Relaxed point defects in Ta5Si3 (I4/mcm)

Each is one defect in a periodic cell, named by the atoms that it adds and removes. Nearby atoms may have rearranged, and its site needn't be the most stable one. Unless it was free, the lattice is the bulk crystal's, which may come from another functional.

W in place of one Ta atom (Si18Ta29W), relaxed in r2SCAN:
48
Lattice="0 9.9574 0 -9.9574 0 0 4.9787 -4.9787 7.6413" pbc="T T T"
Ta -2.187 0.754 0.003
Ta -4.225 2.792 0.003
Si -1.639 3.34 0.018
Si -8.318 6.618 0.018
Ta -5.732 7.165 0.003
Ta -7.771 9.204 0.003
Ta -4.979 0 1.274
Si 0 0 1.274
Si -4.979 4.979 1.274
W 0 4.979 1.274
Ta -2.187 -0.754 2.544
Ta -7.771 0.754 2.544
Ta -0.75 2.198 2.55
Ta -5.732 2.792 2.544
Si 1.639 3.34 2.53
Ta -2.781 4.229 2.55
Ta -7.177 5.728 2.55
Si -1.639 6.618 2.53
Ta -4.225 7.165 2.544
Ta 0.75 7.759 2.55
Si -6.624 -1.646 2.552
Si -3.333 1.646 2.552
Ta -4.979 0 3.823
Si 0 0 3.819
Si -4.979 4.979 3.819
Ta 0 4.979 3.804
Ta -5.727 -2.787 5.095
Ta -0.749 -2.192 5.093
Si -3.333 -1.645 5.097
Ta 2.192 -0.749 5.095
Ta -2.192 0.749 5.095
Si -6.624 1.645 5.097
Ta 0.749 2.192 5.093
Ta -4.23 2.787 5.095
Si -1.645 3.333 5.091
Ta 2.787 4.23 5.093
Ta -2.787 5.727 5.093
Si 1.645 6.624 5.091
Ta -4.979 0 6.384
Si 0 0 6.369
Si -4.979 4.979 6.369
Ta 0 4.979 6.365
Si -1.646 -3.333 7.636
Ta -4.229 -2.781 7.639
Ta -2.198 -0.75 7.639
Ta 2.198 0.75 7.639
Ta 4.229 2.781 7.639
Si 1.646 3.333 7.636

W in place of one Si atom (Si17Ta30W), relaxed in r2SCAN:
48
Lattice="0 9.9574 0 -9.9574 0 0 4.9787 -4.9787 7.6413" pbc="T T T"
Ta -4.223 2.799 0.023
Ta -7.156 4.231 0.022
Ta -2.791 5.732 0.022
Ta -5.723 7.164 0.022
Ta -4.973 0.003 1.275
W 0.005 0.003 1.275
Si -4.974 4.981 1.275
Ta 0.005 4.982 1.275
Ta -5.724 2.799 2.529
Ta -2.791 4.232 2.529
Ta -7.156 5.732 2.528
Ta -4.224 7.165 2.528
Si -6.611 -1.631 2.557
Ta -2.202 -0.763 2.613
Ta -7.745 0.769 2.612
Si -3.336 1.637 2.557
Ta -0.761 2.21 2.612
Si 1.639 3.344 2.558
Si -1.629 6.619 2.557
Ta 0.771 7.753 2.613
Ta -4.974 0.003 3.825
Si -4.973 4.982 3.799
Ta 0.005 4.982 3.825
Si 0.005 0.003 3.855
Ta -5.729 -2.784 5.048
Ta -4.218 2.79 5.047
Ta 2.792 4.226 5.047
Ta -2.781 5.737 5.048
Ta -0.75 -2.189 5.145
Si -3.336 -1.634 5.095
Ta 2.197 -0.753 5.144
Ta -2.187 0.759 5.145
Si -6.61 1.64 5.097
Ta 0.761 2.195 5.144
Si -1.632 3.345 5.096
Si 1.642 6.619 5.097
Si -4.973 4.982 6.337
Ta -4.973 0.003 6.367
Si 0.005 0.003 6.393
Ta 0.005 4.982 6.367
Ta 2.777 -4.21 7.58
Si -1.632 -3.342 7.635
Ta -4.207 -2.769 7.58
Si 3.35 -1.634 7.635
Si -3.339 1.64 7.635
Ta 4.218 2.775 7.58
Si 1.642 3.347 7.635
Ta -2.766 4.215 7.58
